Relaxed point defects in Ag2CdSnSe3S (Cm)

Each is one defect in a periodic cell, named by the atoms that it adds and removes. Nearby atoms may have rearranged, and its site needn't be the most stable one. Unless it was free, the lattice is the bulk crystal's, which may come from another functional.

Cd in place of one Se atom (Ag12Cd7S6Se17Sn6, charge -4), loosely relaxed in r2SCAN+rVV10:
48
Lattice="4.1094 8.3996 -6.1159 4.1803 8.3996 6.1154 8.2898 -8.3996 -0.0004" pbc="T T T"
S 12.142 0.049 -4.655
S 8.255 4.131 -4.259
Cd 6.445 8.519 -3.987
Sn 10.276 -0.009 -3.121
Cd 10.45 4.276 -3.027
Cd 6.106 -0.032 -2.771
Sn 6.337 4.324 -2.473
Se 6.406 10.457 -1.922
Se 1.82 2.058 -1.81
Se 6.22 6.988 -1.81
Se 10.29 -2.163 -1.725
Se 10.45 10.388 -1.66
Se 10.331 1.989 -1.543
Se 14.539 6.339 -1.489
Se 10.542 6.404 -1.472
Se 5.837 -2 -0.983
Se 5.732 1.807 -0.931
Ag 12.668 1.898 -0.296
Ag 4.267 6.15 -0.253
Ag 8.186 6.418 -0.196
Ag 8.308 10.354 -0.055
Ag 8.092 -6.293 0.026
Ag 8.269 -1.845 -0.029
Ag 8.166 1.858 0.03
Ag 12.436 10.86 0.016
Ag 3.484 -2.782 0.082
Ag 8.271 14.662 0.237
Ag 12.493 6.228 0.31
Ag 3.278 2.137 0.362
Cd 4.617 -0.21 0.589
S 12.611 3.907 1.167
Se 8.411 4.217 1.25
S 4.05 4.266 1.442
Se 4.309 8.28 1.411
Se 8.454 -4.104 1.466
Se 8.715 12.477 1.544
S 8.356 8.362 1.565
Se 12.318 8.51 1.567
S 8.579 -0.024 1.677
Cd 6.344 12.561 2.614
Sn 6.354 -0.099 2.833
Cd 6.301 4.021 2.761
Sn 10.658 4.619 2.8
Sn 6.353 8.35 2.922
Sn 2.186 4.327 3.055
Cd 10.606 0.18 3.156
Se 6.011 6.235 4.341
Se 10.342 2.434 4.429

Cd in place of one Se atom (Ag12Cd7S6Se17Sn6, charge +1, atomic moments summing to 0.7 μB), relaxed in r2SCAN+rVV10:
48
Lattice="4.1094 8.3996 -6.1159 4.1803 8.3996 6.1154 8.2898 -8.3996 -0.0004" pbc="T T T"
S 12.27 -0.142 -4.627
S 8.169 4.166 -4.65
Cd 10.32 4.531 -3.386
Cd 6.109 8.303 -3.256
Sn 6.235 4.17 -3.155
Sn 10.345 0.116 -3.084
Se 6.33 2.081 -1.68
Se 14.518 6.195 -1.668
Se 6.053 10.489 -1.691
Se 6.146 -2.163 -1.588
Se 10.316 -2.02 -1.608
Se 2.006 2.05 -1.625
Se 6.143 6.198 -1.625
Se 10.307 6.465 -1.644
Se 10.357 10.525 -1.623
Cd 10.372 2.484 -1.296
Ag 4.172 2.202 -0.166
Ag 12.407 6.065 -0.157
Ag 8.187 10.325 -0.155
Ag 8.198 6.585 -0.087
Ag 8.211 -6.596 -0.017
Ag 4.071 -2.188 0.028
Ag 8.244 -2.006 -0.025
Ag 4.046 6.044 -0.016
Ag 8.276 14.684 -0.016
Ag 12.394 10.491 0.086
Ag 8.01 2.095 0.283
Ag 12.721 2.284 0.304
Se 8.367 -4.288 1.319
Se 4.214 0.05 1.386
Se 8.429 4.362 1.377
Se 12.557 8.244 1.355
Se 4.223 8.322 1.355
Se 8.394 12.492 1.401
S 8.217 -0.03 1.502
S 4.062 4.097 1.502
S 8.214 8.463 1.522
S 12.369 4.303 1.6
Cd 10.362 -0.012 2.931
Sn 6.233 0.111 2.945
Sn 2.083 4.163 2.923
Cd 6.208 4.245 2.893
Cd 10.4 8.306 2.857
Sn 10.392 4.187 3.033
Sn 6.247 8.42 2.955
Cd 6.269 12.642 2.984
Se 10.323 2.12 4.504
Se 6.226 6.373 4.469

Cd in place of one Se atom (Ag12Cd7S6Se17Sn6, charge -3, atomic moments summing to 0.7 μB), relaxed in r2SCAN+rVV10:
48
Lattice="4.1094 8.3996 -6.1159 4.1803 8.3996 6.1154 8.2898 -8.3996 -0.0004" pbc="T T T"
S 12.173 0.065 -4.58
S 8.302 4.197 -4.343
Cd 6.402 8.637 -3.804
Sn 10.258 -0.01 -3.102
Cd 10.469 4.237 -2.98
Cd 6.093 0.175 -2.859
Sn 6.273 4.292 -2.801
Se 1.91 2.031 -1.823
Se 6.227 6.745 -1.816
Se 6.339 10.484 -1.774
Se 10.298 -2.172 -1.713
Se 10.467 10.369 -1.638
Se 10.225 1.982 -1.521
Se 10.536 6.377 -1.462
Se 14.506 6.35 -1.519
Se 5.743 2.175 -1.146
Se 5.953 -1.671 -0.968
Ag 3.777 -2.998 -0.29
Ag 12.505 1.925 -0.247
Ag 4.229 6.122 -0.199
Ag 8.212 6.325 -0.152
Ag 8.351 10.273 -0.057
Ag 8.233 -6.354 0.002
Ag 12.481 10.821 0.002
Ag 8.365 -1.913 0.072
Ag 8.028 1.868 0.052
Ag 8.231 14.784 0.193
Ag 12.493 6.222 0.303
Ag 3.315 2.084 0.391
Cd 4.491 -0.304 0.71
S 12.55 3.93 1.22
Se 8.456 4.174 1.334
Se 4.294 8.268 1.403
Se 8.607 12.513 1.412
Se 8.454 -4.171 1.489
S 4.052 4.221 1.482
S 8.339 8.314 1.538
Se 12.34 8.515 1.537
S 8.543 0.017 1.668
Cd 6.291 12.565 2.647
Cd 6.31 4.015 2.796
Sn 6.347 -0.113 2.864
Sn 10.67 4.637 2.882
Sn 6.343 8.309 2.909
Cd 10.577 0.209 3.133
Sn 2.183 4.306 3.077
Se 6.016 6.226 4.38
Se 10.419 2.427 4.483
